Relaxed structures: P31c Si3N4(10-10) on Cmc21 Zn2PN3(100)

2 cells of Si3N4(10-10) on 3 of Zn2PN3(100), with [0001] along [010]; the film is strained by −3.1% and −4.7% in the plane and +2.6% along its normal. The learned potential PET-MAD placed the film on the substrate, for up to three pairs of terminations. DFT then relaxed up to 6 Å on each side of the interface, with the rest of the substrate held and the rest of the film rigid, and the same atoms of each slab alone.

The interface (168 N, 24 P, 72 Si and 48 Zn atoms), relaxed in r2SCAN+rVV10:
312
Lattice="0 5.4378 0 -14.7597 0 0 0 0 51.2" pbc="T T F"
N -12.772 1.644 6.617
N -7.852 1.644 6.617
N -2.932 1.644 6.617
N -10.313 3.795 6.619
N -5.393 3.795 6.619
N -0.473 3.795 6.619
Zn -14.667 1.952 6.704
Zn -9.748 1.952 6.704
Zn -4.828 1.952 6.704
Zn -12.206 3.486 6.706
Zn -7.286 3.486 6.706
Zn -2.366 3.486 6.706
N -10.65 0.652 7.987
N -5.73 0.652 7.987
N -0.811 0.652 7.987
P -12.366 0.882 7.968
P -7.446 0.882 7.968
P -2.526 0.882 7.968
P -9.906 4.558 7.969
P -4.986 4.558 7.969
P -0.066 4.558 7.969
N -13.11 4.788 7.989
N -8.19 4.788 7.989
N -3.27 4.788 7.989
N -12.762 1.648 9.346
N -7.843 1.648 9.346
N -2.923 1.648 9.346
N -10.303 3.79 9.345
N -5.383 3.79 9.345
N -0.463 3.79 9.345
Zn -14.755 1.855 9.569
Zn -9.835 1.855 9.569
Zn -4.915 1.855 9.569
Zn -12.294 3.583 9.569
Zn -7.375 3.583 9.569
Zn -2.455 3.583 9.569
Zn -12.303 0.866 11.119
Zn -7.383 0.866 11.119
Zn -2.463 0.866 11.119
Zn -9.845 4.571 11.119
Zn -4.925 4.571 11.119
Zn -0.005 4.571 11.119
N -10.309 1.066 11.323
N -5.39 1.066 11.323
N -0.47 1.066 11.323
N -12.77 4.371 11.323
N -7.85 4.371 11.323
N -2.93 4.371 11.323
P -9.902 1.851 12.667
P -4.982 1.851 12.667
P -0.062 1.851 12.667
N -13.121 2.075 12.667
N -8.201 2.075 12.667
N -3.281 2.075 12.667
N -10.661 3.363 12.667
N -5.741 3.363 12.667
N -0.821 3.363 12.667
P -12.362 3.587 12.667
P -7.442 3.587 12.667
P -2.522 3.587 12.667
N -10.309 1.066 14.011
N -5.39 1.066 14.011
N -0.47 1.066 14.011
N -12.77 4.371 14.011
N -7.85 4.371 14.011
N -2.93 4.371 14.011
Zn -12.3 0.866 14.201
Zn -7.38 0.866 14.201
Zn -2.46 0.866 14.201
Zn -9.84 4.572 14.201
Zn -4.92 4.572 14.201
Zn -0.001 4.572 14.201
Zn -9.84 1.853 15.787
Zn -4.92 1.853 15.787
Zn -0.001 1.853 15.787
Zn -12.3 3.584 15.787
Zn -7.38 3.584 15.787
Zn -2.46 3.584 15.787
N -12.77 1.653 15.977
N -7.85 1.653 15.977
N -2.93 1.653 15.977
N -10.309 3.785 15.977
N -5.39 3.785 15.977
N -0.47 3.785 15.977
N -10.661 0.644 17.321
N -5.741 0.644 17.321
N -0.821 0.644 17.321
P -12.362 0.868 17.321
P -7.442 0.868 17.321
P -2.522 0.868 17.321
P -9.902 4.57 17.321
P -4.982 4.57 17.321
P -0.062 4.57 17.321
N -13.121 4.794 17.321
N -8.201 4.794 17.321
N -3.281 4.794 17.321
N -0.54 3.767 18.642
N -12.783 1.66 18.657
N -7.83 1.65 18.677
N -2.95 1.65 18.676
N -10.277 3.768 18.657
N -5.351 3.798 18.691
Zn -0.007 1.859 18.816
Zn -12.247 3.567 18.764
Zn -7.364 3.576 18.843
Zn -9.816 1.833 18.931
Zn -4.958 1.851 18.876
Zn -2.535 3.599 18.894
Zn -12.218 0.826 20.369
Zn -2.557 0.85 20.43
N -12.858 4.387 20.443
Zn -9.692 4.589 20.419
Zn -0.038 4.564 20.359
Zn -7.392 0.929 20.54
N -0.541 1.028 20.576
N -7.692 4.415 20.593
Zn -5.057 4.559 20.553
N -10.289 0.971 20.725
N -5.346 1.125 20.693
N -2.986 4.362 20.783
N -10.699 3.341 21.572
P -12.279 3.597 21.703
P -14.745 1.806 21.847
N -13.104 2.075 21.868
N -8.244 2.156 21.88
P -9.886 1.954 21.971
N -0.783 3.279 21.97
P -7.558 3.654 22.018
P -5.128 1.851 22.109
P -2.473 3.562 22.073
N -3.319 2.095 22.181
N -5.771 3.396 22.207
N -12.569 4.399 23.081
N -0.341 0.901 23.203
N -8.202 4.508 23.161
Zn -2.415 0.837 23.3
N -5.635 0.918 23.319
Zn -12.121 0.828 23.397
Zn -14.453 4.297 23.388
N -10.405 1.632 23.496
N -2.618 4.376 23.511
Zn -4.895 4.475 23.829
Zn -11.283 3.6 24.323
Si -6.492 1.3 24.767
Si -0.048 1.333 24.838
Si -8.288 4.177 24.784
N -0.239 3.058 25.043
Zn -9.289 1.669 25.098
N -7.273 2.822 25.14
Si -1.739 4.033 25.102
N -7.829 0.278 25.548
N -13.167 1.426 25.525
N -9.793 3.687 25.533
N -0.94 0.135 25.672
N -5.312 4.502 25.732
N -5.238 1.648 25.892
N -12.504 4.204 25.852
N -2.854 3.274 25.954
Si -13.569 3.023 26.211
Si -5.976 3.102 26.323
Si -12.594 0.203 26.689
Si -5.054 0.29 26.845
Si -10.296 4.102 27.158
Si -0.649 0.176 27.432
N -11.026 0.253 27.393
Si -7.874 0.302 27.357
Si -2.955 3.9 27.465
N -3.651 0.026 27.72
N -13.769 0.209 27.942
N -8.728 1.656 27.919
N -13.79 2.926 27.927
N -8.759 4.396 27.898
N -6.33 0.312 28.022
N -6.382 3.076 28.01
N -1.362 1.538 28.088
N -1.391 4.267 28.08
N -11.052 2.898 28.168
Si -10.308 1.372 28.514
N -3.705 2.75 28.454
Si -0.58 2.925 28.638
Si -7.981 3.052 28.578
Si -2.942 1.245 28.655
Si -12.502 2.996 29.065
Si -5.175 2.975 29.204
Si -13.492 0.237 29.654
Si -6.103 0.254 29.706
N -12.62 1.623 30.094
N -10.132 1.024 30.221
N -5.318 1.638 30.241
N -12.572 4.313 30.154
N -5.198 4.339 30.201
N -2.746 0.933 30.323
N -0.645 2.848 30.348
N -8.075 2.88 30.305
N -7.513 0.114 30.639
N -0.133 0.114 30.639
Si -8.61 1.365 30.953
Si -1.23 1.365 30.953
Si -11.423 1.358 31.336
Si -4.043 1.358 31.336
Si -7.732 4.077 31.485
Si -0.352 4.077 31.485
Si -12.299 4.083 31.868
Si -4.919 4.083 31.868
N -11.201 2.833 32.181
N -3.821 2.833 32.181
N -11.742 0.147 32.501
N -4.362 0.147 32.501
N -13.82 3.702 32.542
N -6.44 3.702 32.542
N -8.892 1.597 32.647
N -1.512 1.597 32.647
N -8.957 4.336 32.666
N -1.577 4.336 32.666
Si -9.802 2.957 33.147
Si -2.422 2.957 33.147
Si -8.828 0.257 33.688
Si -1.448 0.257 33.688
Si -11.655 0.248 34.223
Si -4.275 0.248 34.223
Si -14.007 4.014 34.229
Si -6.627 4.014 34.229
N -7.38 0.085 34.542
N 0 0.085 34.542
N -10.073 2.972 34.849
N -2.693 2.972 34.849
N -12.434 4.294 34.806
N -5.054 4.294 34.806
N -10.073 0.253 34.852
N -2.693 0.253 34.852
N -12.433 1.574 34.895
N -5.053 1.574 34.895
N -7.38 2.804 35.161
N 0 2.804 35.161
Si -14.007 1.296 35.472
Si -6.627 1.296 35.472
Si -11.655 2.968 35.478
Si -4.275 2.968 35.478
Si -8.829 2.977 36.013
Si -1.449 2.977 36.013
Si -9.802 0.239 36.553
Si -2.423 0.239 36.553
N -8.957 1.618 37.035
N -1.577 1.618 37.035
N -8.89 4.318 37.053
N -1.51 4.318 37.053
N -13.82 0.984 37.159
N -6.441 0.984 37.159
N -11.741 2.865 37.2
N -4.361 2.865 37.2
N -11.203 0.114 37.519
N -3.823 0.114 37.519
Si -12.3 1.365 37.832
Si -4.92 1.365 37.832
Si -7.733 1.358 38.215
Si -0.353 1.358 38.215
Si -11.422 4.077 38.365
Si -4.042 4.077 38.365
Si -8.609 4.083 38.747
Si -1.229 4.083 38.747
N -7.511 2.833 39.06
N -0.132 2.833 39.06
N -8.052 0.147 39.38
N -0.673 0.147 39.38
N -10.13 3.702 39.422
N -2.75 3.702 39.422
N -12.553 1.586 39.519
N -5.173 1.586 39.519
N -12.658 4.34 39.5
N -5.278 4.34 39.5
Si -13.469 2.948 39.988
Si -6.089 2.948 39.988
Si -12.496 0.233 40.554
Si -5.116 0.233 40.554
Si -7.968 0.198 41.118
Si -0.588 0.198 41.118
Si -10.315 3.98 41.128
Si -2.935 3.98 41.128
N -11.092 0.033 41.479
N -3.712 0.033 41.479
N -8.71 4.203 41.621
N -1.33 4.203 41.621
N -13.753 0.18 41.691
N -6.374 0.18 41.691
N -13.728 2.931 41.661
N -6.348 2.931 41.661
N -8.678 1.395 42.094
N -1.298 1.395 42.094
N -10.973 2.773 42.09
N -3.593 2.773 42.09
Si -7.928 2.889 42.249
Si -0.548 2.889 42.249
Si -10.761 1.139 42.814
Si -3.381 1.139 42.814
Si -12.47 2.912 42.828
Si -5.091 2.912 42.828
Si -13.306 0.223 43.367
Si -5.927 0.223 43.367
N -12.335 1.475 43.639
N -4.955 1.475 43.639
Si -8.594 1.12 43.971
Si -1.214 1.12 43.971
N -7.963 2.768 44.046
N -0.584 2.768 44.046
N -12.822 4.109 43.983
N -5.442 4.109 43.983
N -10.053 0.532 44.205
N -2.673 0.532 44.205
N -14.676 0.167 44.471
N -7.296 0.167 44.471
Si -14.379 3.968 44.618
Si -6.999 3.968 44.618

The strained slab of P31c Si3N4(10-10) alone (96 N and 72 Si atoms), relaxed in r2SCAN+rVV10:
168
Lattice="0 5.4378 0 -14.7597 0 0 0 0 33.6" pbc="T T F"
Si -14.408 1.262 7.07
Si -7.028 1.263 7.068
N -14.693 2.89 7.158
N -7.312 2.89 7.158
N -10.077 3.269 7.401
N -2.699 3.269 7.4
N -7.988 0.051 7.567
N -0.609 0.051 7.569
N -12.844 1.39 7.67
N -5.464 1.391 7.668
Si -8.613 3.843 7.657
Si -1.234 3.843 7.657
N -12.332 4.2 7.983
N -4.951 4.201 7.982
Si -13.313 2.958 8.264
Si -5.932 2.959 8.264
Si -12.47 0.191 8.815
Si -5.091 0.192 8.815
Si -10.754 3.855 8.823
Si -3.374 3.855 8.823
Si -7.934 0.163 9.381
Si -0.554 0.164 9.382
N -8.691 4.096 9.513
N -1.311 4.098 9.513
N -10.978 0.04 9.559
N -3.599 0.04 9.558
N -13.76 2.895 9.942
N -6.381 2.894 9.942
N -13.736 0.201 9.978
N -6.357 0.201 9.978
N -8.716 1.467 10.02
N -1.337 1.468 10.021
N -11.1 2.737 10.144
N -3.721 2.737 10.144
Si -10.321 1.252 10.518
Si -2.943 1.251 10.518
Si -7.977 2.907 10.513
Si -0.597 2.908 10.512
Si -12.5 2.946 11.082
Si -5.121 2.946 11.083
Si -13.472 0.221 11.657
Si -6.093 0.221 11.657
N -12.661 1.615 12.137
N -5.281 1.615 12.138
N -12.558 4.296 12.127
N -5.179 4.296 12.127
N -10.135 0.983 12.223
N -2.755 0.983 12.222
N -8.095 2.887 12.243
N -0.715 2.887 12.243
N -7.515 0.107 12.588
N -0.135 0.107 12.588
Si -8.612 1.358 12.902
Si -1.232 1.358 12.902
Si -11.425 1.351 13.285
Si -4.045 1.351 13.285
Si -7.734 4.071 13.434
Si -0.354 4.071 13.434
Si -12.301 4.077 13.817
Si -4.921 4.077 13.817
N -11.203 2.827 14.13
N -3.824 2.827 14.13
N -11.744 0.14 14.45
N -4.364 0.14 14.45
N -13.822 3.696 14.491
N -6.442 3.696 14.491
N -8.894 1.591 14.596
N -1.514 1.591 14.596
N -8.959 4.329 14.615
N -1.579 4.329 14.615
Si -9.804 2.951 15.096
Si -2.424 2.951 15.096
Si -8.83 0.251 15.636
Si -1.45 0.251 15.636
Si -11.657 0.241 16.172
Si -4.277 0.241 16.172
Si -14.009 4.007 16.178
Si -6.629 4.007 16.178
N -7.382 0.078 16.491
N -0.002 0.078 16.491
N -10.075 0.247 16.801
N -2.695 0.247 16.801
N -12.435 1.568 16.844
N -5.055 1.568 16.844
N -10.075 2.965 16.798
N -2.695 2.965 16.798
N -12.436 4.287 16.756
N -5.056 4.287 16.756
N -7.382 2.798 17.11
N -0.002 2.798 17.11
Si -14.009 1.289 17.421
Si -6.629 1.289 17.421
Si -11.657 2.961 17.427
Si -4.277 2.961 17.427
Si -8.831 2.971 17.962
Si -1.451 2.971 17.962
Si -9.804 0.232 18.502
Si -2.425 0.232 18.502
N -8.959 1.611 18.984
N -1.579 1.611 18.984
N -8.892 4.311 19.002
N -1.512 4.311 19.002
N -13.822 0.978 19.108
N -6.443 0.978 19.108
N -11.743 2.859 19.149
N -4.363 2.859 19.149
N -11.205 0.107 19.468
N -3.825 0.107 19.468
Si -12.302 1.358 19.781
Si -4.922 1.358 19.781
Si -7.735 1.351 20.165
Si -0.355 1.351 20.165
Si -11.424 4.071 20.314
Si -4.044 4.071 20.314
Si -8.611 4.077 20.696
Si -1.231 4.077 20.696
N -7.513 2.827 21.009
N -0.134 2.827 21.009
N -8.054 0.14 21.329
N -0.675 0.14 21.329
N -10.132 3.696 21.371
N -2.752 3.696 21.371
N -12.66 4.333 21.45
N -5.28 4.333 21.45
N -12.555 1.579 21.468
N -5.175 1.579 21.468
Si -13.471 2.941 21.937
Si -6.091 2.941 21.937
Si -12.498 0.226 22.503
Si -5.118 0.226 22.503
Si -7.97 0.192 23.067
Si -0.59 0.192 23.067
Si -10.317 3.974 23.078
Si -2.937 3.974 23.078
N -11.094 0.026 23.428
N -3.714 0.026 23.428
N -13.755 0.173 23.64
N -6.375 0.173 23.64
N -13.73 2.925 23.61
N -6.35 2.925 23.61
N -8.712 4.197 23.57
N -1.332 4.197 23.57
N -8.68 1.389 24.043
N -1.3 1.389 24.043
N -10.975 2.766 24.039
N -3.595 2.766 24.039
Si -7.93 2.883 24.198
Si -0.55 2.883 24.198
Si -10.763 1.133 24.763
Si -3.383 1.133 24.763
Si -12.472 2.906 24.777
Si -5.093 2.906 24.777
Si -13.308 0.216 25.316
Si -5.929 0.216 25.316
N -12.337 1.468 25.588
N -4.957 1.468 25.588
Si -8.596 1.113 25.92
Si -1.216 1.113 25.92
N -12.824 4.102 25.932
N -5.444 4.102 25.932
N -7.966 2.761 25.995
N -0.586 2.761 25.995
N -10.055 0.526 26.154
N -2.675 0.526 26.154
N -14.678 0.161 26.42
N -7.298 0.161 26.42
Si -14.381 3.961 26.567
Si -7.001 3.961 26.567
